Relaxed crystal structures

Ba4Re6O19 (I23), relaxed in r2SCAN:
{"group": "I23", "cell": {"a": 9.391}, "sites": [["Ba", "8c", 0.1543, 0.1543, 0.1543], ["Re", "12e", 0.138, 0.5, 0], ["O", "2a", 0, 0, 0], ["O", "12d", 0.3396, 0, 0], ["O", "24f", 0.0064, 0.2959, 0.6355]]}

Ba4Ta6O19 (I23), relaxed in r2SCAN:
{"group": "I23", "cell": {"a": 9.619}, "sites": [["Ba", "8c", 0.1519, 0.1519, 0.1519], ["Ta", "12e", 0.1592, 0.5, 0], ["O", "2a", 0, 0, 0], ["O", "12d", 0.3647, 0, 0], ["O", "24f", 0.0153, 0.293, 0.652]]}

Ba4Mo6O19 (I23), relaxed in r2SCAN:
{"group": "I23", "cell": {"a": 9.478}, "sites": [["Ba", "8c", 0.1532, 0.1532, 0.1532], ["Mo", "12e", 0.1377, 0.5, 0], ["O", "2a", 0, 0, 0], ["O", "12d", 0.3417, 0, 0], ["O", "24f", 0.0067, 0.3021, 0.64]]}

Ba4Tc6O19 (I23), relaxed in r2SCAN:
{"group": "I23", "cell": {"a": 9.373}, "sites": [["Ba", "8c", 0.1552, 0.1552, 0.1552], ["Tc", "12e", 0.14, 0.5, 0], ["O", "2a", 0, 0, 0], ["O", "12d", 0.3423, 0, 0], ["O", "24f", 0.0072, 0.2967, 0.6365]]}

Ra4Re6O19 (I23), relaxed in r2SCAN:
{"group": "I23", "cell": {"a": 9.484}, "sites": [["Ra", "8c", 0.1571, 0.1571, 0.1571], ["Re", "12e", 0.1393, 0.5, 0], ["O", "2a", 0, 0, 0], ["O", "12d", 0.3433, 0, 0], ["O", "24f", 0.007, 0.2975, 0.6329]]}

Sr4Re6O19 (I23), relaxed in r2SCAN:
{"group": "I23", "cell": {"a": 9.222}, "sites": [["Sr", "8c", 0.1478, 0.1478, 0.1478], ["Re", "12e", 0.1358, 0.5, 0], ["O", "2a", 0, 0, 0], ["O", "12d", 0.3329, 0, 0], ["O", "24f", 0.0019, 0.2926, 0.6416]]}

Sr4Re6O19 (Pn-3), relaxed in r2SCAN:
{"group": "Pn-3", "origin": 1, "cell": {"a": 9.234}, "sites": [["Sr", "8e", 0.143, 0.143, 0.143], ["Re", "12g", 0.1359, 0.5, 0], ["O", "2a", 0, 0, 0], ["O", "12f", 0.3329, 0, 0], ["O", "24h", -0.0058, 0.2924, 0.6424]]}

Sr4Re6O19 (P-3m1), relaxed in r2SCAN:
{"group": "P-3m1", "cell": {"a": 7.344, "c": 17.792}, "sites": [["Sr", "6i", 0.1696, 0.8304, 0.3339], ["Sr", "2d", "1/3", "2/3", 0.1553], ["Re", "1a", 0, 0, 0], ["Re", "2d", "1/3", "2/3", 0.6682], ["Re", "3f", 0.5, 0, 0.5], ["Re", "6i", 0.8328, 0.1672, 0.1639], ["O", "2d", "1/3", "2/3", 0.2858], ["O", "6i", 0.8797, 0.1203, 0.0661], ["O", "6i", 0.5365, 0.4635, 0.3935], ["O", "6i", 0.1985, 0.8015, 0.7243], ["O", "6i", 0.1294, 0.8706, 0.1919], ["O", "6i", 0.7926, 0.2074, 0.5226], ["O", "6i", 0.4569, 0.5431, 0.8491]]}
